Relaxed structures: Mg2NiO4

In Mg2NiO4, a fraction x of the O atoms was replaced by S. Every composition used one cell of 7 atoms with 4 of these sites, and the atoms and the lattice relaxed.

Mg2NiO4 (Cmmm), relaxed in r2SCAN (VASP):
{"group": "Cmmm", "cell": {"a": 5.901, "b": 8.222, "c": 2.871}, "sites": [["Mg", "4e", 0.25, 0.25, 0], ["Ni", "2c", 0, 0.5, 0.5], ["O", "4g", 0.2081, 0.5, 0], ["O", "4j", 0, 0.271, 0.5]]}

Mg2NiO4 (Cmmm), relaxed in BEEF-vdW (VASP):
{"group": "Cmmm", "cell": {"a": 5.994, "b": 8.352, "c": 2.928}, "sites": [["Mg", "4e", 0.25, 0.25, 0], ["Ni", "2c", 0, 0.5, 0.5], ["O", "4g", 0.2084, 0.5, 0], ["O", "4j", 0, 0.2699, 0.5]]}

Mg2NiO4 (Cmmm), relaxed in LDA (SIESTA):
{"group": "Cmmm", "cell": {"a": 5.871, "b": 8.188, "c": 2.857}, "sites": [["Mg", "4e", 0.25, 0.25, 0], ["Ni", "2c", 0, 0.5, 0.5], ["O", "4g", 0.2064, 0.5, 0], ["O", "4j", 0, 0.2717, 0.5]]}

Mg2NiSO3 (Amm2), unstable to distortion according to a learned potential, relaxed in PBEsol (Quantum ESPRESSO):
{"group": "Amm2", "cell": {"a": 2.955, "b": 9.087, "c": 5.759}, "sites": [["Mg", "4d", 0, 0.2188, 0.7741], ["Ni", "2b", 0.5, 0, 0.4946], ["O", "2a", 0, 0, 0.7185], ["O", "4e", 0.5, 0.2114, 0.5103], ["S", "2a", 0, 0, 0.218]]}

Mg2NiSO3 (Amm2), unstable to distortion according to a learned potential, relaxed in BEEF-vdW (VASP):
{"group": "Amm2", "cell": {"a": 3.004, "b": 9.189, "c": 5.867}, "sites": [["Mg", "4d", 0, 0.2191, 0.7719], ["Ni", "2b", 0.5, 0, 0.4953], ["O", "2a", 0, 0, 0.7204], ["O", "4e", 0.5, 0.2141, 0.5097], ["S", "2a", 0, 0, 0.221]]}

Mg2NiSO3 (Amm2), unstable to distortion according to a learned potential, relaxed in LDA (SIESTA):
{"group": "Amm2", "cell": {"a": 2.928, "b": 9.044, "c": 5.681}, "sites": [["Mg", "4d", 0, 0.2187, 0.7753], ["Ni", "2b", 0.5, 0, 0.4945], ["O", "2a", 0, 0, 0.7198], ["O", "4e", 0.5, 0.2105, 0.511], ["S", "2a", 0, 0, 0.2132]]}

Mg2NiS2O2 (Cmmm), spin-polarized, relaxed in PBEsol (Quantum ESPRESSO):
{"group": "Cmmm", "cell": {"a": 7.251, "b": 7.823, "c": 3.167}, "sites": [["Mg", "4e", 0.25, 0.25, 0], ["Ni", "2c", 0, 0.5, 0.5], ["O", "4i", 0, 0.3473, 0], ["S", "4h", 0.1542, 0, 0.5]]}

Mg2NiS2O2 (Cmmm), spin-polarized, relaxed in BEEF-vdW (VASP):
{"group": "Cmmm", "cell": {"a": 7.312, "b": 7.954, "c": 3.257}, "sites": [["Mg", "4e", 0.25, 0.25, 0], ["Ni", "2c", 0, 0.5, 0.5], ["O", "4i", 0, 0.3444, 0], ["S", "4h", 0.1534, 0, 0.5]]}

Mg2NiS2O2 (Cmmm), spin-polarized, relaxed in LDA (SIESTA):
{"group": "Cmmm", "cell": {"a": 7.194, "b": 7.801, "c": 3.134}, "sites": [["Mg", "4e", 0.25, 0.25, 0], ["Ni", "2c", 0, 0.5, 0.5], ["O", "4i", 0, 0.348, 0], ["S", "4h", 0.158, 0, 0.5]]}

Mg2NiS3O (Amm2), relaxed in PBEsol (Quantum ESPRESSO):
{"group": "Amm2", "cell": {"a": 3.407, "b": 8.789, "c": 7.388}, "sites": [["Mg", "4d", 0, 0.2116, 0.7545], ["Ni", "2b", 0.5, 0, 0.5015], ["O", "2a", 0, 0, 0.6681], ["S", "2a", 0, 0, 0.3091], ["S", "4e", 0.5, 0.2402, 0.0061]]}

Mg2NiS3O (Amm2), relaxed in BEEF-vdW (VASP):
{"group": "Amm2", "cell": {"a": 3.476, "b": 8.938, "c": 7.455}, "sites": [["Mg", "4d", 0, 0.2115, 0.7539], ["Ni", "2b", 0.5, 0, 0.5014], ["O", "2a", 0, 0, 0.6732], ["S", "2a", 0, 0, 0.3071], ["S", "4e", 0.5, 0.2397, 0.0052]]}

Mg2NiS3O (Amm2), relaxed in LDA (SIESTA):
{"group": "Amm2", "cell": {"a": 3.383, "b": 8.684, "c": 7.365}, "sites": [["Mg", "4d", 0, 0.2108, 0.7555], ["Ni", "2b", 0.5, 0, 0.5014], ["O", "2a", 0, 0, 0.6637], ["S", "2a", 0, 0, 0.3092], ["S", "4e", 0.5, 0.2377, 0.0073]]}

Mg2NiS4 (Cmmm), relaxed in PBEsol (Quantum ESPRESSO):
{"group": "Cmmm", "cell": {"a": 7.305, "b": 10.02, "c": 3.501}, "sites": [["Mg", "4e", 0.25, 0.25, 0], ["Ni", "2c", 0, 0.5, 0.5], ["S", "4g", 0.2013, 0.5, 0], ["S", "4j", 0, 0.2698, 0.5]]}

Mg2NiS4 (Cmmm), relaxed in BEEF-vdW (VASP):
{"group": "Cmmm", "cell": {"a": 7.367, "b": 10.144, "c": 3.559}, "sites": [["Mg", "4e", 0.25, 0.25, 0], ["Ni", "2c", 0, 0.5, 0.5], ["S", "4g", 0.2052, 0.5, 0], ["S", "4j", 0, 0.2673, 0.5]]}

Mg2NiS4 (Cmmm), relaxed in LDA (SIESTA):
{"group": "Cmmm", "cell": {"a": 7.26, "b": 9.964, "c": 3.476}, "sites": [["Mg", "4e", 0.25, 0.25, 0], ["Ni", "2c", 0, 0.5, 0.5], ["S", "4g", 0.2017, 0.5, 0], ["S", "4j", 0, 0.2704, 0.5]]}
